Relaxed crystal structures

Y2PtGa (P21/m), relaxed in r2SCAN:
{"group": "P2_1/m", "cell": {"a": 5.889, "b": 4.407, "c": 7.62, "beta": 111.99}, "sites": [["Y", "2e", 0.1778, 0.25, 0.4127], ["Y", "2e", 0.7277, 0.25, 0.9337], ["Pt", "2e", 0.1532, 0.25, 0.7905], ["Ga", "2e", 0.6162, 0.25, 0.2925]]}

Y4Pt3Si (Pmm2), relaxed in r2SCAN:
{"group": "Pmm2", "cell": {"a": 3.956, "b": 4.212, "c": 10.706}, "sites": [["Y", "1a", 0, 0, 0], ["Y", "1b", 0, 0.5, 0.2798], ["Y", "1c", 0.5, 0, 0.4949], ["Y", "1d", 0.5, 0.5, 0.7792], ["Pt", "1a", 0, 0, 0.7282], ["Pt", "1b", 0, 0.5, 0.5531], ["Pt", "1c", 0.5, 0, 0.2145], ["Si", "1d", 0.5, 0.5, 0.0639]]}

Y4Pt3Si (P21/m), relaxed in r2SCAN:
{"group": "P2_1/m", "cell": {"a": 7.338, "b": 4.3, "c": 11.303, "beta": 89.83}, "sites": [["Y", "2e", 0.175, 0.25, 0.0667], ["Y", "2e", 0.1914, 0.25, 0.5661], ["Y", "2e", 0.6877, 0.25, 0.1783], ["Y", "2e", 0.674, 0.25, 0.6864], ["Si", "2e", 0.0376, 0.25, 0.3215], ["Pt", "2e", 0.0354, 0.25, 0.8142], ["Pt", "2e", 0.5437, 0.25, 0.4218], ["Pt", "2e", 0.5443, 0.25, 0.9258]]}

YPtGa3 (I4mm), relaxed in r2SCAN:
{"group": "I4mm", "cell": {"a": 4.182, "c": 10.721}, "sites": [["Y", "2a", 0, 0, 0], ["Pt", "2a", 0, 0, 0.3659], ["Ga", "2a", 0, 0, 0.5915], ["Ga", "4b", 0, 0.5, 0.2403]]}

YPtGa3 (Pnma), relaxed in r2SCAN:
{"group": "Pnma", "cell": {"a": 8.232, "b": 4.225, "c": 10.741}, "sites": [["Y", "4c", 0.3021, 0.25, 0.0195], ["Pt", "4c", 0.9056, 0.25, 0.148], ["Ga", "4c", 0.9336, 0.25, 0.909], ["Ga", "4c", 0.1066, 0.25, 0.3208], ["Ga", "4c", 0.1398, 0.25, 0.7133]]}

Y4Mg3Pt2 (P2/m), relaxed in r2SCAN:
{"group": "P2/m", "cell": {"a": 7.556, "b": 3.715, "c": 8.435, "beta": 106.06}, "sites": [["Y", "2m", 0.0697, 0, 0.7143], ["Y", "2m", 0.389, 0, 0.1705], ["Mg", "1b", 0, 0.5, 0], ["Mg", "2n", 0.3012, 0.5, 0.5125], ["Pt", "2n", 0.3275, 0.5, 0.8781]]}
